Relaxed structures: Fm-3m Pt(111) on Pnma NiSi(111)

11 cells of Pt(111) on 2 of NiSi(111), with [2-31] along [10-1]; the film is strained by +2.8% and +0.2% in the plane and −1.8% along its normal. The learned potential PET-MAD placed the film on the substrate, for up to three pairs of terminations. DFT then relaxed up to 6 Å on each side of the interface, with the rest of the substrate held and the rest of the film rigid, and the same atoms of each slab alone.

The strained slab of Fm-3m Pt(111) alone (Pt66), relaxed in r2SCAN+rVV10:
66
Lattice="4.2806 6.2264 0 -7.9145 6.2264 0 0 0 25.6" pbc="T T F"
Pt -0.075 0.242 7.286
Pt -0.347 3.072 7.286
Pt -2.894 4.204 7.286
Pt 1.93 4.77 7.286
Pt -5.442 5.336 7.286
Pt -0.618 5.902 7.286
Pt -3.166 7.034 7.286
Pt 1.658 7.6 7.286
Pt -5.713 8.166 7.286
Pt -0.89 8.732 7.286
Pt -3.437 9.864 7.286
Pt -0.996 1.575 9.522
Pt 1.28 3.273 9.522
Pt -1.267 4.405 9.522
Pt -3.815 5.537 9.522
Pt 1.009 6.103 9.522
Pt -6.363 6.669 9.522
Pt -1.539 7.235 9.522
Pt -4.087 8.367 9.522
Pt 0.737 8.933 9.522
Pt -1.811 10.065 9.522
Pt -4.358 11.197 9.522
Pt 0.619 1.778 11.712
Pt -1.929 2.91 11.712
Pt -4.477 4.042 11.712
Pt 0.347 4.608 11.712
Pt -2.2 5.74 11.712
Pt 2.623 6.306 11.712
Pt -4.748 6.872 11.712
Pt 0.076 7.438 11.712
Pt -2.472 8.57 11.712
Pt -5.02 9.702 11.712
Pt -2.744 11.4 11.712
Pt -0.054 0.285 13.903
Pt -0.325 3.116 13.903
Pt -2.873 4.248 13.903
Pt 1.951 4.814 13.903
Pt -5.42 5.38 13.903
Pt -0.597 5.946 13.903
Pt -3.144 7.078 13.903
Pt 1.679 7.644 13.903
Pt -5.692 8.21 13.903
Pt -0.868 8.776 13.903
Pt -3.416 9.908 13.903
Pt -0.991 1.613 16.109
Pt 1.285 3.312 16.109
Pt -1.263 4.444 16.109
Pt -3.81 5.576 16.109
Pt 1.013 6.142 16.109
Pt -6.358 6.708 16.109
Pt -1.534 7.274 16.109
Pt -4.082 8.406 16.109
Pt 0.742 8.972 16.109
Pt -1.806 10.104 16.109
Pt -4.354 11.236 16.109
Pt 0.618 1.806 18.356
Pt -1.93 2.938 18.356
Pt -4.478 4.07 18.356
Pt 0.346 4.636 18.356
Pt -2.202 5.768 18.356
Pt 2.622 6.334 18.356
Pt -4.749 6.901 18.356
Pt 0.074 7.466 18.356
Pt -2.473 8.599 18.356
Pt -5.021 9.731 18.356
Pt -2.745 11.429 18.356

The interface (Ni40Pt66Si40), relaxed in r2SCAN+rVV10:
146
Lattice="4.2806 6.2264 0 -7.9145 6.2264 0 0 0 38.4" pbc="T T F"
Ni -5.175 7.168 7.131
Ni 0.923 7.168 7.131
Si -1.191 1.406 7.421
Si -3.008 7.633 7.421
Si -5.209 5.046 7.607
Si 0.888 5.046 7.607
Si -2.879 4.424 7.75
Ni -7.399 6.068 7.74
Ni -1.302 6.068 7.74
Si -4.696 10.65 7.75
Ni -0.696 3.553 8.002
Ni -2.513 9.779 8.002
Si 1.106 2.139 8.077
Si -0.711 8.365 8.077
Ni -2.784 2.45 8.939
Ni -4.601 8.677 8.939
Ni -3.675 6.186 9.148
Ni 2.422 6.186 9.148
Si -7.558 6.534 9.899
Si -1.461 6.534 9.899
Ni -5.838 5 10.046
Ni 0.259 5 10.046
Si -1.139 3.247 10.257
Si -3.596 4.207 10.261
Si 2.502 4.207 10.261
Si -2.955 9.473 10.257
Ni 1.093 2.459 10.43
Ni -0.724 8.685 10.43
Si -5.112 7.145 10.619
Si 0.985 7.145 10.619
Ni -1.063 1.245 11.373
Ni -2.88 7.471 11.373
Ni -1.905 4.991 11.637
Ni -3.722 11.217 11.637
Si -5.763 5.287 12.344
Si 0.335 5.287 12.344
Ni -4.054 3.76 12.555
Ni 2.044 3.76 12.555
Si 0.635 1.997 12.698
Si -1.182 8.223 12.698
Si -1.805 3 12.758
Si -3.622 9.226 12.758
Ni -5.031 7.463 12.901
Ni 1.067 7.463 12.901
Si -3.322 5.936 13.112
Si 2.776 5.936 13.112
Ni -7.179 6.231 13.819
Ni -1.083 6.224 13.819
Ni -0.094 3.752 14.112
Ni -1.915 9.997 14.105
Si -3.972 4.098 14.863
Si 2.106 4.121 14.893
Ni -2.293 2.537 14.997
Ni -4.104 8.768 15.004
Si -0.055 1.737 15.188
Si -5.502 6.995 15.219
Si 0.588 6.96 15.239
Si -1.843 7.975 15.186
Ni -3.252 6.23 15.395
Ni 2.819 6.242 15.412
Si -1.455 4.756 15.6
Si -3.302 10.994 15.578
Ni 1.579 2.537 16.475
Ni -5.296 5.092 16.481
Ni -0.165 8.718 16.504
Ni 0.79 5.107 16.559
Si -4.047 9.149 17.223
Si -2.173 2.859 17.259
Ni -0.462 1.389 17.438
Ni -2.317 7.606 17.385
Ni -1.53 5.155 17.772
Ni -3.366 11.331 17.778
Si -6.195 6.861 17.854
Si -3.702 5.955 17.983
Si 2.379 6.054 18.023
Si -1.713 9.711 17.963
Si 0.031 3.492 18.214
Si -0.193 7.025 18.155
Ni 2.241 3.898 18.327
Ni -3.77 3.788 18.379
Pt -4.482 7.887 19.196
Pt 0.767 5.479 19.867
Pt -1.238 0.983 20.025
Pt -1.653 3.774 20.026
Pt -1.885 6.805 19.966
Pt -6.61 6.158 20.105
Pt 0.449 8.239 20.122
Pt 0.997 2.679 20.225
Pt -1.971 9.622 20.222
Pt -4.05 5.219 20.304
Pt -4.454 10.655 20.302
Pt -2.726 8.034 22.336
Pt 0.337 1.258 22.428
Pt -2.162 2.4 22.37
Pt 0.109 4.116 22.36
Pt -2.406 5.252 22.394
Pt 2.357 5.795 22.38
Pt -5.027 6.42 22.429
Pt -0.185 6.889 22.356
Pt -5.228 9.162 22.391
Pt -0.38 9.748 22.433
Pt -2.941 10.89 22.473
Pt -0.555 2.623 24.622
Pt -3.082 3.747 24.626
Pt 1.724 4.316 24.615
Pt -0.815 5.442 24.605
Pt 3.992 6.004 24.639
Pt -3.371 6.578 24.613
Pt 1.449 7.141 24.599
Pt -5.925 7.724 24.627
Pt -1.091 8.258 24.618
Pt -3.633 9.379 24.622
Pt -5.633 4.872 24.651
Pt -1.218 1.115 26.822
Pt 1.058 2.813 26.822
Pt -1.49 3.945 26.822
Pt -4.038 5.077 26.822
Pt 0.786 5.643 26.822
Pt -6.585 6.209 26.822
Pt -1.762 6.775 26.822
Pt -4.309 7.907 26.822
Pt 0.514 8.473 26.822
Pt -2.033 9.605 26.822
Pt -4.581 10.737 26.822
Pt 0.392 1.311 29.028
Pt -2.156 2.443 29.028
Pt 0.12 4.141 29.028
Pt -2.428 5.273 29.028
Pt 2.396 5.839 29.028
Pt -4.975 6.405 29.028
Pt -0.152 6.971 29.028
Pt -2.699 8.103 29.028
Pt -5.247 9.235 29.028
Pt -0.423 9.801 29.028
Pt -2.971 10.933 29.028
Pt -0.547 2.635 31.275
Pt -3.095 3.767 31.275
Pt 1.729 4.333 31.275
Pt -5.643 4.899 31.275
Pt -0.819 5.465 31.275
Pt 4.005 6.031 31.275
Pt -3.367 6.598 31.275
Pt 1.457 7.164 31.275
Pt -5.914 7.73 31.275
Pt -1.09 8.296 31.275
Pt -3.638 9.428 31.275

The interface (Ni40Pt66Si40), relaxed in r2SCAN+rVV10:
146
Lattice="4.2806 6.2264 0 -7.9145 6.2264 0 0 0 38.4" pbc="T T F"
Si -3.016 2.707 7.178
Si -4.833 8.934 7.178
Si -4.794 5.717 7.347
Si 1.303 5.717 7.347
Ni -1.384 1.145 7.37
Si -7.133 6.461 7.358
Si -1.036 6.461 7.358
Ni -3.201 7.371 7.37
Ni -2.573 4.868 7.619
Ni -4.39 11.094 7.619
Si -0.727 3.432 7.749
Si -2.544 9.659 7.749
Ni -4.67 3.71 8.486
Ni 1.428 3.71 8.486
Ni -5.527 7.452 8.806
Ni 0.57 7.452 8.806
Si -1.451 1.576 9.55
Si -3.268 7.802 9.55
Ni -7.674 6.249 9.718
Ni -1.576 6.249 9.718
Si -2.973 4.47 9.865
Si -5.417 5.456 9.901
Si 0.68 5.456 9.901
Si -4.79 10.696 9.865
Ni -0.721 3.718 10.117
Ni -2.538 9.944 10.117
Si 0.983 2.192 10.263
Si -0.834 8.418 10.263
Ni -2.88 2.489 11.036
Ni -4.697 8.715 11.036
Ni -3.729 6.234 11.271
Ni 2.368 6.234 11.271
Si -7.58 6.536 11.998
Si -1.482 6.536 11.998
Ni -5.871 5.009 12.209
Ni 0.227 5.009 12.209
Si -1.182 3.246 12.352
Si -3.622 4.249 12.412
Si 2.475 4.249 12.412
Si -2.999 9.472 12.352
Ni 1.067 2.486 12.555
Ni -0.75 8.712 12.555
Si -5.139 7.185 12.766
Si 0.959 7.185 12.766
Ni -1.086 1.264 13.486
Ni -2.893 7.494 13.456
Ni -1.885 4.986 13.742
Ni -3.734 11.242 13.745
Si -5.823 5.289 14.547
Ni -4.115 3.758 14.602
Ni 2.017 3.776 14.639
Si 0.304 5.321 14.556
Si 0.608 2.003 14.879
Si -1.866 3.008 14.942
Si -1.215 8.178 14.926
Si -3.599 9.25 14.895
Ni -5.036 7.477 15.039
Ni 1.027 7.478 15.082
Si -3.248 6.008 15.156
Si 2.8 6.005 15.243
Ni -7.188 6.253 16.089
Ni -0.193 3.75 16.24
Ni -1.009 6.236 16.181
Ni -1.927 9.92 16.309
Si -3.958 4.228 16.766
Si 2.109 4.205 16.832
Ni -4.129 8.873 17.076
Ni -2.28 2.683 17.252
Ni -3.367 6.347 17.308
Si -5.565 7.204 17.377
Si -0.144 1.824 17.485
Ni 2.775 6.295 17.493
Si 0.575 7.191 17.574
Si -3.432 10.865 17.937
Si -1.781 4.811 18.014
Ni 0.546 5.077 18.145
Ni -5.502 5.213 18.109
Si -2.269 8.086 18.085
Ni -0.344 9.091 18.297
Ni 1.617 2.746 18.395
Pt -3.834 8.949 19.822
Pt -0.47 2.141 19.857
Pt -3.42 6.023 19.891
Pt 1.387 6.795 19.897
Pt -5.925 7.034 19.947
Pt -2.981 3.285 20.044
Pt -3.969 11.809 19.982
Pt -0.872 5.005 20.185
Pt -1.233 7.734 20.195
Pt 1.688 4.123 20.309
Pt -1.431 10.443 20.264
Pt 1.028 2.328 22.261
Pt -4.058 4.594 22.345
Pt -6.64 5.739 22.326
Pt 3.006 6.904 22.261
Pt -4.378 7.432 22.255
Pt 0.481 8.024 22.335
Pt -1.495 3.447 22.356
Pt -1.867 6.292 22.389
Pt -2.131 9.083 22.417
Pt -4.594 10.278 22.364
Pt 0.714 5.261 22.452
Pt 0.342 0.865 24.526
Pt -5.032 5.947 24.546
Pt -5.31 8.775 24.545
Pt -2.201 1.985 24.563
Pt 0.081 3.676 24.573
Pt -2.482 4.8 24.578
Pt 2.366 5.41 24.58
Pt -0.223 6.539 24.593
Pt -2.792 7.633 24.582
Pt -0.477 9.344 24.58
Pt -3.024 10.484 24.573
Pt -0.605 2.193 26.768
Pt -3.153 3.326 26.768
Pt 1.671 3.892 26.768
Pt -0.876 5.024 26.768
Pt -3.424 6.156 26.768
Pt 1.4 6.722 26.768
Pt -5.972 7.288 26.768
Pt -1.148 7.854 26.768
Pt -3.696 8.986 26.768
Pt -1.42 10.684 26.768
Pt -3.967 11.816 26.768
Pt 1.005 2.389 28.975
Pt -1.542 3.522 28.975
Pt -4.09 4.654 28.975
Pt 0.734 5.22 28.975
Pt -6.638 5.786 28.975
Pt -1.814 6.352 28.975
Pt 3.01 6.918 28.975
Pt -4.362 7.484 28.975
Pt 0.462 8.05 28.975
Pt -2.086 9.182 28.975
Pt -4.633 10.314 28.975
Pt 0.338 0.884 31.221
Pt -2.21 2.016 31.221
Pt 0.066 3.714 31.221
Pt -2.481 4.846 31.221
Pt 2.342 5.412 31.221
Pt -5.029 5.978 31.221
Pt -0.205 6.544 31.221
Pt -2.753 7.676 31.221
Pt -5.301 8.809 31.221
Pt -0.477 9.374 31.221
Pt -3.025 10.507 31.221
